Relaxed structures: amorphous Hf54Zr40Al6 oxide

A learned potential made each cell by melting and quenching, and DFT then relaxed it at 0 K.

A cell of the glass, with its volume free (Al2Hf18O65Zr13), relaxed in r2SCAN+rVV10:
98
Lattice="10.6806 0 0 0 10.6806 0 0 0 10.6806" pbc="T T T"
O 0.517 6.483 0.101
O 5.369 4.832 0.369
Al 4.721 6.44 0.427
Zr 9.405 2.219 0.66
O 8.503 7.288 0.843
O 0.823 9.307 0.911
Hf 3.42 2.063 1.003
O 5.468 2.175 0.975
O 10.494 3.969 1.017
O 3.523 8.703 1.02
Zr 7.425 8.991 1.033
O 3.049 6.133 1.211
O 7.959 0.628 1.389
O 2.35 3.734 1.437
O 8.071 3.653 1.397
Hf 9.159 5.46 1.433
O 5.898 7.416 1.376
Zr 1.555 7.485 1.662
Hf 6.152 3.897 1.899
O 5.854 10.228 2.075
O 2.713 0.63 2.208
O 10.475 1.565 2.408
Hf 0.801 10.464 2.632
O 0.028 6.39 2.666
Zr 4.008 9.743 2.654
O 4.132 2.907 2.872
Hf 3.08 4.69 3.093
O 5.077 5.279 3.074
O 7.698 5.503 3.09
O 7.507 8.557 3.16
O 2.069 8.922 3.284
O 9.97 9.357 3.278
Hf 7.163 0.563 3.403
O 6.614 2.438 3.374
Hf 6.206 6.949 3.354
O 4.646 8.173 3.829
O 1.331 3.892 3.934
O 2.38 6.431 3.99
Zr 10.61 2.385 4.304
O 5.256 0.535 4.394
O 8.781 1.332 4.496
O 1.097 0.656 4.56
O 9.612 4.177 4.562
Zr 0.447 5.669 4.606
Hf 4.991 2.614 4.689
Zr 8.904 8.568 4.691
O 3.702 4.148 5.114
Zr 7.952 5.021 5.322
O 9.389 6.675 5.258
Hf 3.301 7.889 5.323
O 6.587 6.499 5.404
O 7.43 9.987 5.361
O 6.523 3.564 5.601
O 3.273 9.933 5.636
O 9.996 9.728 5.951
O 1.428 8.151 6.171
Hf 1.336 10.176 6.195
Zr 5.453 10.394 6.305
O 10.36 2.085 6.421
O 1.309 5.448 6.412
Hf 8.832 0.625 6.465
O 5.202 8.413 6.467
O 4.667 1.926 6.626
O 3.512 6.658 6.899
Zr 3.076 4.57 7.008
O 7.004 1.07 7.2
O 2.227 2.746 7.366
O 8.153 4.204 7.388
Hf 6.436 3.049 7.609
Zr 5.632 6.781 7.6
O 5.166 4.718 7.662
Hf 1.284 7.019 7.971
O 1.735 0.275 8.052
O 10.133 6.093 8.142
O 4.49 10.343 8.102
O 9.832 0.41 8.205
Hf 0.506 1.977 8.312
O 7.416 7.317 8.284
Zr 3.57 1.489 8.449
O 10.481 8.414 8.401
Al 9.296 4.66 8.637
O 2.281 5.406 8.857
O 5.367 2.241 9.102
O 10.596 3.648 9.178
O 2.212 8.549 9.151
Hf 9.013 7.346 9.438
O 4.774 7.253 9.485
Hf 0.214 9.872 9.69
O 8.017 2.1 9.759
Hf 4.025 9.175 9.767
O 2.477 2.643 9.874
O 8.619 5.355 10.074
O 6.21 9.705 10.198
O 0.206 1.172 10.328
O 9.018 9.327 10.284
O 3.794 0.48 10.371
Hf 6.464 1.045 10.387
Zr 1.442 4.583 10.526

A cell of the glass, with its volume free (Al2Hf18O67Zr14), relaxed in r2SCAN+rVV10:
101
Lattice="10.7305 0 0 0 10.7305 0 0 0 10.7305" pbc="T T T"
O 1.875 0.104 0.162
Hf 6.273 1.723 0.221
Zr 9.083 7.422 0.33
O 4.92 8.579 0.314
Hf 3.009 1.995 0.542
O 7.225 3.422 0.586
O 8.451 5.468 0.591
Hf 0.019 0.911 0.729
O 5.319 5.511 0.8
O 2.59 4.078 1.03
Hf 3.12 9.471 1.049
O 0.035 4.525 1.214
O 4.793 2.743 1.278
O 2.823 7.297 1.536
Zr 6.541 9.006 1.527
O 9.091 1.935 1.571
O 3.876 0.432 1.814
Hf 8.793 3.958 1.842
O 6.565 0.524 1.851
O 7.639 7.399 1.895
O 1.416 1.853 2.132
O 10.25 7.599 2.092
Zr 5.032 4.291 2.518
O 10.278 10.63 2.467
O 1.871 9.613 2.703
Zr 1.289 3.975 2.762
Zr 1.401 7.623 2.933
O 7.993 9.51 2.943
O 5.047 8.919 2.978
O 7.069 4.027 3.11
Zr 8.386 0.662 3.18
O 3.257 4.105 3.486
Zr 4.933 0.541 3.586
O 9.89 3.857 3.554
Hf 8.953 7.923 3.675
Hf 1.006 0.618 3.758
O 1.329 5.736 3.757
O 5.027 2.522 4.128
O 5.314 5.854 4.074
O 2.995 0.928 4.468
O 8.19 6.298 4.452
O 6.815 0.458 4.551
O 9.758 1.243 4.621
O 1.256 2.758 4.602
O 2.656 7.849 4.565
Zr 4.715 7.759 4.68
O 0.018 7.647 4.77
Hf 7.011 4.913 4.971
Hf 3.308 3.003 5.224
O 4.566 9.933 5.212
O 9.033 9.359 5.299
Hf 10.17 3.31 5.467
O 0.878 10.39 5.556
Hf 1.651 6.4 5.73
O 6.294 8.221 5.886
O 8.158 3.481 6
Al 9.85 0.15 6.175
O 2.566 4.722 6.224
O 10.627 5.106 6.244
Al 10.024 8.233 6.344
Zr 2.85 10.518 6.308
Zr 6.362 10.344 6.444
O 3.685 7.006 6.574
O 6.165 5.596 6.716
O 4.539 3.509 6.81
O 6.101 1.632 6.947
O 2.683 1.744 6.896
O 10.461 1.858 6.941
O 8.841 7.05 6.997
O 8.312 0.556 7.105
O 0.776 7.471 7.29
Hf 4.165 5.338 7.535
Hf 6.925 7.294 7.636
O 10.06 9.556 7.586
O 4.51 10.6 7.568
Hf 7.661 2.426 7.816
O 7.059 9.248 8.106
O 1.773 10.477 8.131
Zr 4.454 1.864 8.193
Zr 9.821 5.551 8.15
Zr 1.026 1.84 8.506
O 0.43 3.941 8.536
O 8.367 4.211 8.664
Zr 1.043 8.781 8.897
O 5.457 6.374 9.015
Hf 8.673 10.163 9.047
O 5.992 3.221 9.085
O 2.865 2.737 9.288
O 2.95 5.564 9.289
O 8.025 6.709 9.314
O 10.179 0.814 9.5
O 7.573 1.12 9.506
O 0.042 6.295 9.808
Hf 6.907 4.975 10.046
O 2.635 8.321 9.974
O 4.587 1.041 10.096
Hf 1.282 4.578 10.248
O 10.244 8.995 10.16
O 0.897 2.5 10.551
Hf 4.03 6.79 10.558
O 7.873 9.197 10.702

A cell of the glass, with its volume free (Al2Hf18O65Zr13), relaxed in r2SCAN+rVV10:
98
Lattice="10.5562 0 0 0 10.5562 0 0 0 10.5562" pbc="T T T"
O 9.411 0.315 0.196
Zr 2.8 2.057 0.291
O 3.295 5.926 0.293
O 7.209 8.283 0.318
Hf 7.215 10.252 0.399
O 0.797 2.154 0.605
O 2.107 10.402 0.553
O 3.421 8.396 0.673
Al 4.626 4.994 0.984
Hf 1.787 7.034 0.967
O 7.328 1.712 1.061
O 7.627 5.889 1.172
O 6.111 3.823 1.4
Hf 9.242 2.277 1.452
O 3.601 3.654 1.535
O 10.073 4.115 1.476
Zr 0.351 10.206 1.5
O 10.521 8.241 1.58
O 5.556 10.361 1.554
Zr 8.481 7.646 1.978
O 3.54 1.24 2.066
Hf 5.448 1.956 2.053
Hf 3.666 9.741 2.124
O 8.16 9.707 2.233
O 4.975 5.62 2.611
O 1.348 6.065 2.67
O 10.185 1.092 2.827
Hf 7.023 4.943 2.867
O 6.592 7.696 3.021
O 8.064 3.214 3.076
O 1.778 10.221 3.202
Al 3.468 4.107 3.312
Hf 0.096 4.731 3.322
O 3.352 8.078 3.329
O 1.788 3.433 3.396
O 8.831 5.921 3.462
O 6.594 1.083 3.738
O 4.728 2.927 3.775
Hf 7.006 9.583 3.974
Hf 1.184 1.687 4.194
Hf 4.929 6.997 4.178
O 4.744 9.986 4.167
O 8.872 8.322 4.302
O 10.039 2.918 4.583
O 3.45 5.42 4.552
O 6.418 5.553 4.85
Hf 8.176 2.027 4.85
Zr 2.714 9.46 5.044
O 2.965 1.021 5.063
O 8.408 0.037 5.186
Zr 4.965 1.393 5.23
O 0.427 5.273 5.311
O 1.144 8.173 5.328
Zr 8.164 6.72 5.397
O 6.434 8.136 5.452
Hf 2.051 6.378 5.612
O 0.785 0.263 5.722
O 6.528 2.759 5.69
O 3.84 7.74 5.833
Zr 9.953 9.319 5.896
O 1.509 2.835 6.028
O 8.484 4.806 6.138
Hf 10.304 3.671 6.619
O 5.688 10.554 6.678
O 9.525 7.447 6.786
O 8.876 2.186 6.857
Hf 6.592 4.357 6.942
O 4.056 2.056 7.028
Hf 2.153 1.318 7.194
O 2.847 9.825 7.178
O 4.794 5.117 7.297
Zr 5.263 8.529 7.272
O 1.948 6.084 7.54
O 9.835 9.943 7.816
O 6.715 7.33 7.881
O 6.248 2.822 8.224
O 0.489 2.168 8.314
O 10.333 4.814 8.253
Zr 5.177 1.078 8.468
Zr 9.246 1.075 8.599
Zr 0.034 6.884 8.584
O 3.917 7.556 8.583
O 7.597 4.825 8.73
Zr 3.549 5.536 8.766
O 7.285 0.643 9.128
O 3.042 0.893 9.083
O 5.077 9.686 9.13
Hf 3 9.273 9.386
O 2.426 3.709 9.524
O 1.314 8.17 9.565
Hf 7.151 6.596 9.681
O 9.064 7.064 9.707
O 8.977 2.892 9.986
Zr 6.874 3.365 10.015
Hf 0.393 3.871 9.957
O 5.486 5.187 9.991
O 0.754 5.808 10.346
O 5.034 2.046 10.41

A cell of the glass, with its volume free (Al2Hf18O67Zr14), relaxed in r2SCAN+rVV10:
101
Lattice="10.6214 0 0 0 10.6214 0 0 0 10.6214" pbc="T T T"
O 3.63 10.44 0.047
Hf 7.962 1.612 0.194
Hf 2.651 1.592 0.391
Zr 5.02 3.808 0.369
O 0.634 5.827 0.426
O 0.622 8.995 0.438
O 8.633 7.393 0.484
O 8.818 4.64 0.682
O 6.113 5.813 0.704
O 6.258 0.335 0.784
O 8.8 10.544 0.831
Zr 2.779 9.047 1.345
O 9.704 2.255 1.373
O 1.773 3.283 1.363
Hf 10.452 7.396 1.425
Zr 7.366 9.098 1.371
O 4.488 7.863 1.536
O 4.196 2.278 1.617
O 6.852 2.64 1.624
O 1.633 0.453 1.906
O 4.053 4.847 1.852
Zr 10.203 0.42 2.367
Zr 8.581 3.735 2.47
Hf 5.534 1.151 2.72
Hf 5.429 6.069 2.678
O 1.509 8.168 2.658
O 9.314 9.026 2.669
O 6.938 7.537 2.826
O 3.893 10.243 2.953
Hf 2.952 3.562 3.056
O 6.47 10.008 3.117
O 7.056 4.828 3.255
O 10.174 4.345 3.482
O 10.154 6.888 3.525
O 9.128 1.816 3.794
O 4.231 7.178 3.867
O 1.386 2.422 4.042
O 3.951 2.022 4.061
O 2.182 5.038 4.072
Hf 2.377 0.596 4.184
O 0.417 10.528 4.165
Hf 8.305 7.996 4.28
Hf 5.042 8.967 4.321
O 4.744 4.703 4.355
Al 0.538 5.641 4.371
O 6.41 1.857 4.476
Hf 0.757 8.51 4.523
O 8.387 10.043 4.944
Al 7.95 1.136 4.978
O 2.472 9.382 5.101
Hf 10.364 3.032 5.168
Zr 6.758 4.606 5.292
O 1.554 6.904 5.335
Hf 3.481 6.129 5.437
O 8.102 6.142 5.382
O 6.659 8.299 5.438
O 4.804 10.478 5.557
O 8.375 3.403 5.763
O 10.61 4.941 5.93
O 9.78 8.171 5.877
Zr 4.697 1.799 6.127
O 2.619 1.062 6.174
O 4.253 8.015 6.168
O 5.513 5.769 6.484
O 8.137 1.121 6.743
O 0.23 2.306 6.924
O 6.052 3.255 6.921
O 3.462 3.266 7.035
Hf 9.464 6.324 7.041
Zr 8.443 9.642 7.005
Hf 3.246 9.7 7.073
Hf 5.967 7.771 7.341
O 3.145 5.803 7.467
O 1.973 8.26 7.748
O 8.039 7.591 7.775
O 6.61 9.687 7.796
O 4.451 0.714 7.91
Hf 1.879 2.179 7.929
Zr 7.96 2.818 7.913
Zr 4.736 4.56 8.054
O 8.516 4.966 8.23
O 1.921 0.104 8.392
O 9.744 10.031 8.389
O 0.018 6.995 8.577
O 4.499 8.655 8.62
O 5.993 6.385 8.843
O 1.224 4.233 8.893
Zr 1.853 6.19 9.009
Zr 0.742 9.193 9.009
O 6.942 1.361 9.11
Zr 5.519 10.446 9.411
O 9.162 2.669 9.51
O 6.46 3.96 9.508
O 3.832 2.727 9.715
O 1.083 1.931 9.869
O 3.905 5.31 9.857
Hf 7.707 5.857 9.956
Hf 4.704 7.247 10.25
O 2.677 7.669 10.308
O 6.326 8.612 10.359
Zr 0.202 3.728 10.616

A cell of the glass, with its volume free (Al2Hf18O65Zr13), relaxed in r2SCAN+rVV10:
98
Lattice="10.5425 0 0 0 10.5425 0 0 0 10.5425" pbc="T T T"
O 2.918 6.892 0.029
O 4.934 5.122 0.211
O 0.211 5.994 0.211
O 2.209 9.593 0.266
Hf 6.26 1.049 0.468
Zr 7.852 7.397 0.522
Zr 0.978 7.951 0.515
Zr 9.206 10.343 0.702
O 4.289 1.913 1.004
O 6.492 3.222 0.955
Hf 4.678 7.047 0.981
Hf 1.143 2.974 1.147
O 2.805 4.064 1.128
O 9.681 3.817 1.21
O 7.432 9.358 1.26
Zr 3.438 0.109 1.559
O 1.667 1.218 1.552
O 8.191 1.303 1.607
O 10.457 9.264 1.855
Zr 4.656 3.653 1.995
O 6.455 7.166 2.102
O 9.113 7.147 2.172
Hf 8.025 3.183 2.272
O 1.528 6.853 2.268
O 5.504 0.318 2.426
Zr 10.451 5.604 2.36
O 4.062 8.44 2.394
O 4.46 5.796 2.763
O 1.032 3.986 2.923
Zr 6.369 9.139 3.092
O 7.335 4.868 3.23
O 6.138 2.674 3.512
O 3.256 0.168 3.578
O 3.658 2.949 3.649
Al 6.088 6.087 3.584
Zr 2.883 7.321 3.836
Hf 9.906 8.39 3.821
O 8.183 9.453 3.825
O 1.322 8.723 4.004
O 8.679 2.756 4.12
O 10.368 6.362 4.235
Hf 4.79 1.234 4.407
O 6.321 7.546 4.602
O 1.354 1.729 4.747
Zr 2.089 3.681 4.697
O 6.125 10.341 4.913
O 10.077 10.425 5.024
O 2.876 5.651 5.114
Hf 6.996 3.599 5.159
O 5.644 5.21 5.184
Zr 1.908 10.329 5.166
Hf 9.995 1.906 5.395
O 0.158 3.894 5.382
O 3.218 8.476 5.455
O 8.919 7.972 5.836
O 8.157 5.139 5.861
Hf 7.892 9.897 5.887
O 3.589 0.82 6.017
O 5.378 2.768 6.117
Hf 10.076 5.641 6.175
O 8.102 1.557 6.387
Zr 6.846 6.742 6.477
O 2.665 3.472 6.71
O 0.731 7.218 6.664
Hf 4.248 5.037 6.828
O 1.326 9.738 7.075
O 4.747 7.073 7.155
Hf 2.613 7.786 7.265
O 6.978 8.561 7.348
O 0.05 1.939 7.381
O 9.092 10.039 7.573
O 5.684 0.244 7.679
Zr 4.447 1.794 7.687
O 6.274 5.097 7.701
O 0.222 4.546 7.771
Al 1.349 3.047 7.917
Hf 9.906 8.24 7.864
O 2.718 5.878 8.009
O 9.066 6.396 8.069
Hf 8.834 1.36 8.369
O 3.451 9.225 8.414
O 2.531 1.604 8.573
O 4.272 3.913 8.625
Hf 5.41 9.119 8.643
O 8.4 3.28 9.039
O 1.087 8.226 8.987
Hf 1.706 10.379 8.957
O 5.905 2.183 9.268
Hf 9.659 4.855 9.428
Hf 6.359 4.132 9.474
O 10.421 0.626 9.735
O 1.213 3.603 9.705
O 7.752 0.364 9.752
Zr 2.948 4.99 9.825
O 5.985 7.653 10.072
O 9.368 8.436 10.078
O 7.831 5.493 10.312
O 4.962 10.149 10.428
